Relaxed crystal structures

Bi4Si3Se12 (I-43d), relaxed in r2SCAN:
{"group": "I-43d", "cell": {"a": 13.091}, "sites": [["Bi", "16c", 0.0866, 0.0866, 0.0866], ["Si", "12a", 0.375, 0, 0.25], ["Se", "48e", 0.0994, 0.1277, 0.2995]]}

BiMg4Se2I (I-4), relaxed in r2SCAN:
{"group": "I-4", "cell": {"a": 6.353, "c": 12.378}, "sites": [["Mg", "8g", 0.2103, 0.2677, 0.116], ["Se", "2a", 0, 0, 0], ["Bi", "2b", 0, 0, 0.5], ["Se", "2c", 0, 0.5, 0.25], ["I", "2d", 0, 0.5, 0.75]]}

BiSeCl (Pnma), relaxed in r2SCAN:
{"group": "Pnma", "cell": {"a": 7.399, "b": 4.043, "c": 11.835}, "sites": [["Bi", "4c", 0.1217, 0.25, 0.1274], ["Se", "4c", 0.7845, 0.25, 0.0301], ["Cl", "4c", 0.5519, 0.25, 0.7702]]}

Bi3SeBr7 (P3m1), relaxed in r2SCAN:
{"group": "P3m1", "cell": {"a": 8.32, "c": 6.639}, "sites": [["Bi", "3d", 0.5051, 0.4949, 0.5], ["Se", "1c", "2/3", "1/3", 0.7425], ["Br", "1b", "1/3", "2/3", 0.2268], ["Br", "3d", 0.1683, 0.8317, 0.7393], ["Br", "3d", 0.8302, 0.1698, 0.2457]]}

Sr4BiSe2I (I4/mmm), relaxed in HSEsol:
{"group": "I4/mmm", "cell": {"a": 6.471, "c": 13.062}, "sites": [["Bi", "2a", 0, 0, 0], ["I", "2b", 0, 0, 0.5], ["Se", "4d", 0, 0.5, 0.25], ["Sr", "4c", 0, 0.5, 0], ["Sr", "4e", 0, 0, 0.2413]]}

Ca13Bi3Se4I9 (R3), relaxed in r2SCAN:
{"group": "R3", "cell": {"a": 17.826, "c": 10.988}, "sites": [["Ca", "3a", 0, 0, 0.4825], ["Ca", "9b", 0.8437, 0.9211, 0.1876], ["Ca", "9b", 0.1631, 0.0786, 0.8676], ["Ca", "9b", 0.252, 0.0029, 0.5083], ["Ca", "9b", 0.5025, 0.0177, 0.5371], ["Bi", "9b", 0.2487, 0, 0.0177], ["Se", "3a", 0, 0, 0.0139], ["Se", "9b", 0.1572, 0.0724, 0.346], ["I", "9b", 0.839, 0.9221, 0.6812], ["I", "9b", 0.7486, -0.0003, 0.0225], ["I", "9b", 0.5073, 0.0037, 0.0185]]}

KCa6Bi2SeCl5 (I4mm), relaxed in r2SCAN:
{"group": "I4mm", "cell": {"a": 8.631, "c": 12.187}, "sites": [["K", "2a", 0, 0, 0], ["Se", "2a", 0, 0, 0.2594], ["Cl", "2a", 0, 0, 0.7537], ["Cl", "8c", 0.25, 0.25, 0.0083], ["Bi", "4b", 0, 0.5, 0.2593], ["Ca", "4b", 0, 0.5, 0.0091], ["Ca", "8c", 0.2382, 0.2382, 0.2581]]}

SrCa12Bi4Se2Br10 (I4/mmm), relaxed in r2SCAN:
{"group": "I4/mmm", "cell": {"a": 12.328, "c": 12.453}, "sites": [["Sr", "2a", 0, 0, 0], ["Se", "4e", 0, 0, 0.2418], ["Br", "4d", 0, 0.5, 0.25], ["Br", "8i", 0.2509, 0, 0], ["Br", "8j", 0.2478, 0.5, 0], ["Bi", "8f", 0.25, 0.25, 0.25], ["Ca", "8h", 0.2571, 0.2571, 0], ["Ca", "16n", 0, 0.2426, 0.2552]]}

K3Ca12Bi4Se3Br9 (Pm-3n), relaxed in r2SCAN:
{"group": "Pm-3n", "cell": {"a": 12.517}, "sites": [["K", "6b", 0, 0.5, 0.5], ["Se", "6c", 0.25, 0, 0.5], ["Br", "6d", 0.25, 0.5, 0], ["Br", "12f", 0.2427, 0, 0], ["Bi", "8e", 0.25, 0.25, 0.25], ["Ca", "24k", 0, 0.2633, 0.2426]]}

Na3Ca12Bi4Se3Br9 (Pm-3n), relaxed in HSEsol:
{"group": "Pm-3n", "cell": {"a": 12.271}, "sites": [["Na", "6b", 0, 0.5, 0.5], ["Se", "6c", 0.25, 0, 0.5], ["Br", "6d", 0.25, 0.5, 0], ["Br", "12f", 0.2575, 0, 0], ["Bi", "8e", 0.25, 0.25, 0.25], ["Ca", "24k", 0, 0.2633, 0.2451]]}

K3Ca12Bi4Se3I3Br6 (Pm-3n), relaxed in r2SCAN:
{"group": "Pm-3n", "cell": {"a": 12.675}, "sites": [["K", "6b", 0, 0.5, 0.5], ["Se", "6c", 0.25, 0, 0.5], ["I", "6d", 0.25, 0.5, 0], ["Br", "12f", 0.2434, 0, 0], ["Bi", "8e", 0.25, 0.25, 0.25], ["Ca", "24k", 0, 0.2662, 0.2361]]}

K3Ca12Bi4Se3Br9 (R32), relaxed in r2SCAN:
{"group": "R32", "cell": {"a": 17.713, "c": 10.933}, "sites": [["K", "9e", 0.753, 0, 0.5], ["Ca", "18f", 0.8303, 0.9112, 0.1697], ["Ca", "9e", 0.2549, 0, 0.5], ["Ca", "9e", 0.4927, 0, 0.5], ["Bi", "3a", 0, 0, 0], ["Bi", "9d", 0.2483, 0, 0], ["Se", "9d", 0.4926, 0, 0], ["Br", "9d", 0.7543, 0, 0], ["Br", "18f", 0.1691, 0.084, 0.3223]]}
